Relaxed crystal structures

PbZrO3 (Pm-3m), relaxed in r2SCAN+rVV10:
{"group": "Pm-3m", "cell": {"a": 4.148}, "sites": [["Pb", "1a", 0, 0, 0], ["Zr", "1b", 0.5, 0.5, 0.5], ["O", "3c", 0, 0.5, 0.5]]}

Pb2MgTeO6 (Fm-3m), relaxed in r2SCAN+rVV10:
{"group": "Fm-3m", "cell": {"a": 7.956}, "sites": [["Pb", "8c", 0.25, 0.25, 0.25], ["Mg", "4b", 0.5, 0.5, 0.5], ["Te", "4a", 0, 0, 0], ["O", "24e", 0.241, 0, 0]]}

Pb2ZnTeO6 (Fm-3m), relaxed in r2SCAN+rVV10:
{"group": "Fm-3m", "cell": {"a": 7.974}, "sites": [["Pb", "8c", 0.25, 0.25, 0.25], ["Zn", "4b", 0.5, 0.5, 0.5], ["Te", "4a", 0, 0, 0], ["O", "24e", 0.241, 0, 0]]}

PbB2TeO6 (R-3), relaxed in r2SCAN+rVV10:
{"group": "R-3", "cell": {"a": 5.068, "c": 17.277}, "sites": [["Pb", "3a", 0, 0, 0], ["Te", "3b", 0, 0, 0.5], ["B", "6c", 0, 0, 0.2395], ["O", "18f", 0.2522, -0.036, 0.2415]]}

PbPo(BO3)2 (R-3), relaxed in r2SCAN+rVV10:
{"group": "R-3", "cell": {"a": 5.129, "c": 17.414}, "sites": [["Pb", "3a", 0, 0, 0], ["Po", "3b", 0, 0, 0.5], ["B", "6c", 0, 0, 0.2413], ["O", "18f", 0.253, -0.0289, 0.2428]]}

SrPo(BO3)2 (R-3), relaxed in r2SCAN+rVV10:
{"group": "R-3", "cell": {"a": 5.096, "c": 17.398}, "sites": [["Sr", "3a", 0, 0, 0], ["Po", "3b", 0, 0, 0.5], ["B", "6c", 0, 0, 0.2415], ["O", "18f", 0.2575, -0.024, 0.2432]]}

Pb2MgWO6 (Fm-3m), relaxed in r2SCAN+rVV10:
{"group": "Fm-3m", "cell": {"a": 7.942}, "sites": [["Pb", "8c", 0.25, 0.25, 0.25], ["Mg", "4b", 0.5, 0.5, 0.5], ["W", "4a", 0, 0, 0], ["O", "24e", 0.2414, 0, 0]]}

Pb2CdTeO6 (R-3), relaxed in r2SCAN+rVV10:
{"group": "R-3", "cell": {"a": 5.935, "c": 13.695}, "sites": [["Pb", "6c", 0, 0, 0.2595], ["Cd", "3a", 0, 0, 0], ["Te", "3b", 0, 0, 0.5], ["O", "18f", 0.0426, 0.4494, 0.2506]]}

Pb2ScSbO6 (Fm-3m), relaxed in r2SCAN+rVV10:
{"group": "Fm-3m", "cell": {"a": 8.081}, "sites": [["Pb", "8c", 0.25, 0.25, 0.25], ["Sc", "4b", 0.5, 0.5, 0.5], ["Sb", "4a", 0, 0, 0], ["O", "24e", 0.2437, 0, 0]]}

Pb2AlSbO6 (Fm-3m), relaxed in r2SCAN+rVV10:
{"group": "Fm-3m", "cell": {"a": 7.81}, "sites": [["Pb", "8c", 0.25, 0.25, 0.25], ["Al", "4b", 0.5, 0.5, 0.5], ["Sb", "4a", 0, 0, 0], ["O", "24e", 0.2535, 0, 0]]}
